Relaxed point defects in LaPt4In (F-43m)

Each is one defect in a periodic cell, named by the atoms that it adds and removes. Nearby atoms may have rearranged, and its site needn't be the most stable one. Unless it was free, the lattice is the bulk crystal's, which may come from another functional.

One interstitial H atom (HIn2La2Pt8), relaxed in r2SCAN with the lattice free:
13
Lattice="-3.9075 -0.0483 3.8583 0 -7.7242 0.0965 0 15.3519 7.5237" pbc="T T T"
H -0.11 1.896 1.908
Pt -0.984 0.953 3.097
La -3.902 -0.086 3.963
Pt -3.057 -2.871 4.739
Pt -1.088 6.76 4.873
In -1.615 1.848 5.767
Pt -1.088 4.659 6.565
Pt -3.057 6.566 6.795
La -3.902 3.781 7.571
Pt -0.984 10.467 8.341
Pt -2.882 8.419 8.729
In -1.964 13.386 9.48
Pt -2.882 10.628 10.328
